Relaxed structures: Fm-3m Th(110) on P63/mcm Y5Si3(10-10)

3 cells of Th(110) on 1 of Y5Si3(10-10), with [1-1-2] along [0001]; the film is strained by +3.7% and −3.0% in the plane and +0.6% along its normal. The learned potential PET-MAD placed the film on the substrate, for up to three pairs of terminations. DFT then relaxed up to 6 Å on each side of the interface, with the rest of the substrate held and the rest of the film rigid, and the same atoms of each slab alone.

The interface (12 Si, 21 Th and 20 Y atoms), relaxed in r2SCAN+rVV10:
53
Lattice="6.3778 0 0 0 8.4368 0 0 0 38.4" pbc="T T F"
Y 4.783 1.085 6.856
Y 1.597 7.353 6.854
Y 0.003 4.222 7.429
Y 3.196 4.218 7.423
Si 1.6 1.629 7.698
Si 4.782 6.803 7.704
Si 4.784 2.568 9.356
Si 1.601 5.871 9.357
Y 0.002 -0.001 9.796
Y 3.192 0.003 9.798
Y 1.594 3.181 10.454
Y 4.782 5.257 10.454
Si 1.594 0.895 12.227
Y 4.783 2.165 12.227
Y 1.594 6.272 12.227
Si 4.783 7.542 12.227
Y 1.594 3.192 14.005
Y 4.783 5.245 14.005
Y 0 0 14.662
Y 3.189 0 14.662
Si 4.859 2.556 15.099
Si 1.518 5.881 15.099
Si 1.566 1.629 16.679
Si 4.812 6.807 16.678
Y 3.188 4.218 16.892
Y 0 4.218 17.299
Y 4.782 1.083 17.743
Y 1.595 7.353 17.743
Si 4.33 3.486 19.451
Si 2.046 4.951 19.452
Y 1.671 1.97 19.602
Y 4.707 6.466 19.601
Th 4.653 1.162 21.356
Th 1.728 7.274 21.356
Th 6.377 4.217 21.53
Th 3.192 4.22 22.507
Th 1.255 1.44 23.189
Th 5.131 6.999 23.191
Th 4.311 1.454 24.9
Th 2.079 6.997 24.902
Th 0.013 4.223 24.991
Th 1.071 1.413 26.66
Th 3.197 4.225 26.66
Th 5.323 7.037 26.66
Th 4.268 1.42 28.329
Th 0.016 4.232 28.329
Th 2.142 7.045 28.329
Th 1.077 1.417 30.046
Th 3.203 4.229 30.046
Th 5.329 7.042 30.046
Th 4.261 1.425 31.627
Th 0.009 4.238 31.627
Th 2.135 7.05 31.627

The slab of P63/mcm Y5Si3(10-10) alone (12 Si and 20 Y atoms), relaxed in r2SCAN+rVV10:
32
Lattice="6.3778 0 0 0 8.4368 0 0 0 25.92" pbc="T T F"
Y 4.783 1.085 6.6
Y 1.597 7.353 6.598
Y 0.003 4.222 7.173
Y 3.196 4.218 7.167
Si 1.6 1.629 7.442
Si 4.782 6.803 7.448
Si 4.784 2.568 9.1
Si 1.601 5.871 9.101
Y 0.002 -0.001 9.54
Y 3.192 0.003 9.542
Y 1.594 3.181 10.198
Y 4.782 5.257 10.198
Si 1.594 0.895 11.971
Y 4.783 2.165 11.971
Y 1.594 6.272 11.971
Si 4.783 7.542 11.971
Y 1.594 3.192 13.749
Y 4.783 5.245 13.749
Y 0 0 14.406
Y 3.189 0 14.406
Si 4.77 2.556 14.819
Si 1.607 5.881 14.819
Si 1.584 1.644 16.53
Si 4.793 6.793 16.53
Y 0 4.218 16.766
Y 3.189 4.219 16.823
Y 4.796 1.047 17.444
Y 1.579 7.39 17.444
Si 4.803 3.212 19.113
Si 1.575 5.226 19.113
Y 1.494 2.451 19.368
Y 4.88 5.986 19.367

The strained slab of Fm-3m Th(110) alone (21 Th atoms), relaxed in r2SCAN+rVV10:
21
Lattice="6.3778 0 0 0 8.4368 0 0 0 23.04" pbc="T T F"
Th 4.277 1.448 6.365
Th 0.024 4.26 6.366
Th 2.146 7.072 6.366
Th 1.107 1.462 7.961
Th 3.233 4.274 7.962
Th 5.357 7.087 7.961
Th 4.295 1.447 9.808
Th 0.042 4.26 9.809
Th 2.167 7.072 9.809
Th 1.116 1.446 11.542
Th 3.241 4.259 11.542
Th 5.367 7.071 11.542
Th 4.313 1.454 13.212
Th 0.061 4.266 13.212
Th 2.187 7.079 13.212
Th 1.122 1.451 14.928
Th 3.248 4.263 14.928
Th 5.373 7.075 14.928
Th 4.306 1.459 16.509
Th 0.054 4.272 16.509
Th 2.18 7.084 16.509

The interface (12 Si, 21 Th and 20 Y atoms), relaxed in r2SCAN+rVV10:
53
Lattice="6.3778 0 0 0 8.4368 0 0 0 38.4" pbc="T T F"
Y 1.583 2.402 6.751
Y 4.789 6.036 6.754
Si 4.778 3.218 6.944
Si 1.592 5.213 6.949
Y 4.781 1.034 8.586
Y 1.592 7.401 8.588
Y 0.001 4.215 9.284
Y 3.19 4.219 9.283
Si 1.6 1.646 9.572
Si 4.784 6.79 9.575
Si 4.783 2.544 11.245
Si 1.594 5.892 11.247
Y 0 0 11.664
Y 3.189 0 11.664
Y 1.594 3.192 12.321
Y 4.783 5.245 12.321
Si 1.594 0.895 14.1
Y 4.783 2.165 14.1
Y 1.594 6.272 14.1
Si 4.783 7.542 14.1
Y 1.496 3.156 15.883
Y 4.87 5.285 15.888
Y 0.002 8.424 16.541
Y 3.19 0.012 16.59
Si 4.941 2.549 16.953
Si 1.464 5.885 16.953
Y 3.191 4.2 18.492
Si 1.547 1.618 18.58
Si 4.814 6.823 18.6
Y 0.011 4.238 19.32
Y 4.625 1.212 19.63
Y 1.784 7.247 19.63
Th 1.261 1.516 21.605
Th 5.188 6.996 21.62
Th 3.169 4.277 21.701
Th 4.38 1.461 23.318
Th 0.043 4.279 23.27
Th 2.116 7.101 23.317
Th 1.167 1.504 25.113
Th 5.388 7.123 25.119
Th 3.27 4.311 25.158
Th 4.316 1.489 26.852
Th 0.064 4.302 26.852
Th 2.19 7.114 26.852
Th 1.135 1.497 28.521
Th 3.261 4.309 28.521
Th 5.387 7.122 28.521
Th 4.322 1.494 30.237
Th 0.07 4.306 30.237
Th 2.196 7.119 30.237
Th 1.129 1.502 31.819
Th 3.255 4.315 31.819
Th 5.381 7.127 31.819

The slab of P63/mcm Y5Si3(10-10) alone (12 Si and 20 Y atoms), relaxed in r2SCAN+rVV10:
32
Lattice="6.3778 0 0 0 8.4368 0 0 0 25.92" pbc="T T F"
Y 1.583 2.402 6.598
Y 4.789 6.036 6.6
Si 4.778 3.218 6.79
Si 1.592 5.213 6.795
Y 4.781 1.034 8.432
Y 1.592 7.401 8.434
Y 0.001 4.215 9.131
Y 3.19 4.219 9.129
Si 1.6 1.646 9.418
Si 4.784 6.79 9.421
Si 4.783 2.544 11.091
Si 1.594 5.892 11.093
Y 0 0 11.51
Y 3.189 0 11.51
Y 1.594 3.192 12.167
Y 4.783 5.245 12.167
Si 1.594 0.895 13.946
Y 4.783 2.165 13.946
Y 1.594 6.272 13.946
Si 4.783 7.542 13.946
Y 1.602 3.171 15.757
Y 4.789 5.266 15.757
Y 6.375 0.011 16.401
Y 3.186 8.426 16.403
Si 4.77 2.574 16.79
Si 1.583 5.863 16.79
Si 1.606 1.6 18.534
Si 4.796 6.837 18.533
Y 0 4.201 18.786
Y 3.189 4.237 18.792
Y 4.759 1.119 19.338
Y 1.565 7.318 19.338

The interface (12 Si, 21 Th and 20 Y atoms), relaxed in r2SCAN+rVV10:
53
Lattice="6.3778 0 0 0 8.4368 0 0 0 38.4" pbc="T T F"
Si 4.792 2.404 6.804
Si 1.608 6.027 6.806
Y 3.188 0.005 7.214
Y 6.377 8.428 7.214
Y 1.579 3.236 7.645
Y 4.765 5.195 7.644
Si 1.591 0.955 9.572
Y 4.781 2.166 9.605
Y 1.593 6.266 9.604
Si 4.777 7.477 9.571
Y 1.59 3.198 11.358
Y 4.784 5.238 11.357
Y 0 0 12.013
Y 3.189 0 12.013
Si 4.783 2.557 12.456
Si 1.594 5.88 12.456
Si 1.594 1.662 14.006
Si 4.783 6.775 14.006
Y 0 4.218 14.449
Y 3.189 4.218 14.449
Y 4.813 1.04 15.105
Y 1.565 7.397 15.101
Si 4.573 3.336 16.843
Si 1.805 5.102 16.842
Y 1.726 2.01 16.91
Y 4.646 6.43 16.914
Y 4.845 1.049 18.719
Y 1.459 7.388 18.712
Y 0.012 4.2 18.841
Y 3.204 4.247 19.616
Si 1.474 1.778 19.817
Si 4.996 6.653 19.811
Th 3.151 8.34 21.491
Th 5.502 2.665 21.769
Th 0.901 5.679 21.791
Th 2.238 2.803 23.111
Th 4.191 5.548 23.098
Th 6.341 8.409 23.189
Th 3.188 8.407 25.042
Th 5.341 2.797 25.116
Th 1.112 5.575 25.123
Th 2.152 2.783 26.807
Th 4.278 5.596 26.807
Th 0.026 8.408 26.807
Th 5.349 2.791 28.477
Th 1.097 5.603 28.477
Th 3.223 8.415 28.477
Th 2.158 2.788 30.193
Th 4.284 5.6 30.193
Th 0.032 8.412 30.193
Th 5.342 2.796 31.774
Th 1.09 5.609 31.774
Th 3.216 8.421 31.774

The slab of P63/mcm Y5Si3(10-10) alone (12 Si and 20 Y atoms), relaxed in r2SCAN+rVV10:
32
Lattice="6.3778 0 0 0 8.4368 0 0 0 25.92" pbc="T T F"
Si 4.792 2.404 6.529
Si 1.608 6.027 6.531
Y 3.188 0.005 6.939
Y 6.377 8.428 6.939
Y 1.579 3.236 7.37
Y 4.765 5.195 7.368
Si 1.591 0.955 9.296
Y 4.781 2.166 9.329
Y 1.593 6.266 9.329
Si 4.777 7.477 9.296
Y 1.59 3.198 11.083
Y 4.784 5.238 11.082
Y 0 0 11.738
Y 3.189 0 11.738
Si 4.783 2.557 12.181
Si 1.594 5.88 12.181
Si 1.594 1.662 13.731
Si 4.783 6.775 13.731
Y 0 4.218 14.173
Y 3.189 4.218 14.173
Y 4.794 1.035 14.844
Y 1.605 7.402 14.844
Y 1.592 2.031 16.598
Si 4.761 3.282 16.597
Si 1.573 5.155 16.596
Y 4.781 6.405 16.598
Y 4.618 0.979 18.558
Y 1.429 7.458 18.555
Y 0.022 4.126 18.931
Y 3.21 4.313 18.934
Si 1.769 1.834 19.395
Si 4.959 6.604 19.395
